Relaxed surfaces of NaAs4O6I (P6/mmm)

Miller indices refer to the conventional cell with roughly a = 5.3 Å, c = 8.7 Å. A slab's termination, or an adsorbate's site, needn't be the most stable one. Unless it was free, the lattice is the bulk crystal's, which may come from another functional.

A (11-20) slab (16 As, 4 I, 4 Na and 24 O atoms), relaxed in r2SCAN+rVV10 with the first 20 atoms held:
48
Lattice="8.8778 0 0 0 9.1095 0 0 0 25.3388" pbc="T T F"
O 1.502 0 11.355
O 7.375 0 11.355
As 2.481 1.518 11.355
As 6.397 1.518 11.355
Na 0 4.555 11.355
I 4.439 4.555 11.355
As 2.481 7.591 11.355
As 6.397 7.591 11.355
O 1.502 2.277 12.669
O 7.375 2.277 12.669
O 1.502 6.832 12.669
O 7.375 6.832 12.669
Na 0 0 13.984
I 4.439 0 13.984
As 2.481 3.037 13.984
As 6.397 3.037 13.984
O 1.502 4.555 13.984
O 7.375 4.555 13.984
As 2.481 6.073 13.984
As 6.397 6.073 13.984
O 0.001 2.641 7.889
O 0.001 6.468 7.889
As 1.657 2.959 8.52
As 7.222 2.959 8.52
As 1.657 6.151 8.52
As 7.222 6.151 8.52
I 4.437 0 8.781
O 1.384 4.555 9.299
O 7.495 4.555 9.299
Na 0 0 9.651
O 1.373 2.118 10.05
O 7.504 2.117 10.049
O 1.373 6.992 10.05
O 7.504 6.993 10.049
O 1.374 2.438 15.29
O 7.504 2.437 15.289
O 1.374 6.672 15.29
O 7.504 6.672 15.289
Na 0 4.555 15.688
O 1.383 0 16.04
O 7.493 0 16.04
I 4.441 4.555 16.558
As 1.656 1.596 16.819
As 7.22 1.596 16.819
As 1.656 7.514 16.819
As 7.22 7.513 16.819
O -0.001 1.913 17.45
O -0.001 7.196 17.45

A (0001) slab (16 As, 4 I, 4 Na and 24 O atoms), relaxed in r2SCAN+rVV10 with the first 26 atoms held:
48
Lattice="5.2594 0 0 0 9.1095 0 0 0 32.5755" pbc="T T F"
Na 0 0 11.849
Na 2.63 4.555 11.849
O 2.63 0 13.351
O 1.315 2.277 13.351
O 3.945 2.277 13.351
O 0 4.555 13.351
O 1.315 6.832 13.351
O 3.945 6.832 13.351
As 2.63 1.518 14.33
As 0 3.037 14.33
As 0 6.073 14.33
As 2.63 7.591 14.33
I 0 0 16.288
I 2.63 4.555 16.288
As 2.63 1.518 18.246
As 0 3.037 18.246
As 0 6.073 18.246
As 2.63 7.591 18.246
O 2.63 0 19.224
O 1.315 2.277 19.224
O 3.945 2.277 19.224
O 0 4.555 19.224
O 1.315 6.832 19.224
O 3.945 6.832 19.224
Na 0 0 20.727
Na 2.63 4.555 20.727
I 0 0 7.771
As 2.63 1.521 9.322
As 2.63 7.588 9.322
As 0 3.034 9.394
As 0 6.076 9.394
O 2.63 0 10.287
O 1.333 2.305 10.34
O 3.926 2.305 10.34
O 1.333 6.805 10.34
O 3.926 6.805 10.34
O 0 4.555 10.38
O 2.63 0 22.195
O 1.297 2.25 22.235
O 3.963 2.25 22.235
O 1.297 6.859 22.235
O 3.963 6.859 22.235
O 0 4.555 22.289
As 2.63 1.521 23.182
As 2.63 7.589 23.182
As 0 3.034 23.253
As 0 6.076 23.253
I 2.63 4.555 24.805

A (11-20) slab (24 As, 6 I, 6 Na and 36 O atoms), relaxed in r2SCAN+rVV10 with the first 28 atoms held:
72
Lattice="8.8778 0 0 0 9.1095 0 0 0 30.5981" pbc="T T F"
O 1.502 2.277 12.669
O 7.375 2.277 12.669
O 1.502 6.832 12.669
O 7.375 6.832 12.669
Na 0 0 13.984
I 4.439 0 13.984
As 2.481 3.037 13.984
As 6.397 3.037 13.984
O 1.502 4.555 13.984
O 7.375 4.555 13.984
As 2.481 6.073 13.984
As 6.397 6.073 13.984
O 1.502 2.277 15.299
O 7.375 2.277 15.299
O 1.502 6.832 15.299
O 7.375 6.832 15.299
O 1.502 0 16.614
O 7.375 0 16.614
As 2.481 1.518 16.614
As 6.397 1.518 16.614
Na 0 4.555 16.614
I 4.439 4.555 16.614
As 2.481 7.591 16.614
As 6.397 7.591 16.614
O 1.502 2.277 17.929
O 7.375 2.277 17.929
O 1.502 6.832 17.929
O 7.375 6.832 17.929
O 0 2.734 7.965
O 0 6.376 7.965
As 1.649 3.007 8.613
As 7.229 3.007 8.613
As 1.649 6.103 8.613
As 7.229 6.102 8.613
I 4.439 0 8.901
O 1.372 4.555 9.495
O 7.506 4.555 9.495
Na 0 0 9.944
O 1.398 2.002 10.055
O 7.48 2.002 10.055
O 1.398 7.108 10.055
O 7.48 7.108 10.055
I 4.439 4.555 11.194
As 2.562 1.557 11.364
As 6.316 1.557 11.364
As 2.562 7.553 11.364
As 6.316 7.553 11.364
O 1.68 0 11.585
O 7.198 0 11.585
Na 0 4.555 11.901
Na 0 0 18.697
O 1.68 4.555 19.013
O 7.198 4.555 19.013
As 2.561 2.998 19.234
As 6.316 2.998 19.234
As 2.561 6.112 19.234
As 6.316 6.112 19.234
I 4.439 0 19.404
O 1.398 2.553 20.544
O 7.48 2.553 20.544
O 1.398 6.556 20.544
O 7.48 6.557 20.544
Na 0 4.555 20.654
O 1.372 0 21.103
O 7.506 0 21.103
I 4.439 4.555 21.697
As 1.649 1.548 21.985
As 7.229 1.548 21.985
As 1.649 7.562 21.985
As 7.229 7.562 21.985
O 0 1.821 22.633
O 0 7.288 22.633

A (0001) slab (24 As, 6 I, 6 Na and 36 O atoms), relaxed in r2SCAN+rVV10 with the first 26 atoms held:
72
Lattice="5.2594 0 0 0 9.1095 0 0 0 41.4533" pbc="T T F"
I 0 0 16.288
I 2.63 4.555 16.288
As 2.63 1.518 18.246
As 0 3.037 18.246
As 0 6.073 18.246
As 2.63 7.591 18.246
O 2.63 0 19.224
O 1.315 2.277 19.224
O 3.945 2.277 19.224
O 0 4.555 19.224
O 1.315 6.832 19.224
O 3.945 6.832 19.224
Na 0 0 20.727
Na 2.63 4.555 20.727
O 2.63 0 22.229
O 1.315 2.277 22.229
O 3.945 2.277 22.229
O 0 4.555 22.229
O 1.315 6.832 22.229
O 3.945 6.832 22.229
As 2.63 1.518 23.207
As 0 3.037 23.207
As 0 6.073 23.207
As 2.63 7.591 23.207
I 0 0 25.166
I 2.63 4.555 25.166
I 0 0 7.75
As 2.63 1.531 9.301
As 2.63 7.578 9.301
As 0 3.042 9.401
As 0 6.067 9.401
O 2.63 0 10.248
O 1.323 2.279 10.334
O 3.936 2.279 10.334
O 1.323 6.831 10.334
O 3.936 6.831 10.334
O 0 4.555 10.399
Na 0 0 11.555
Na 2.63 4.555 12.086
O 2.63 0 13.307
O 1.324 2.304 13.344
O 3.935 2.304 13.344
O 1.324 6.806 13.344
O 3.935 6.806 13.344
O 0 4.555 13.379
As 2.63 1.508 14.304
As 0 3.026 14.339
As 0 6.084 14.339
As 2.63 7.602 14.304
As 2.63 1.529 27.115
As 0 3.047 27.149
As 0 6.062 27.149
As 2.63 7.581 27.115
O 2.63 0 28.074
O 1.306 2.251 28.109
O 3.954 2.251 28.109
O 0 4.555 28.146
O 1.306 6.858 28.109
O 3.954 6.858 28.109
Na 0 0 29.368
Na 2.63 4.555 29.899
O 2.63 0 31.054
O 1.306 2.276 31.12
O 3.953 2.276 31.12
O 1.306 6.833 31.12
O 3.953 6.833 31.12
O 0 4.555 31.206
As 2.63 1.512 32.053
As 2.63 7.597 32.053
As 0 3.023 32.152
As 0 6.086 32.152
I 2.63 4.555 33.703
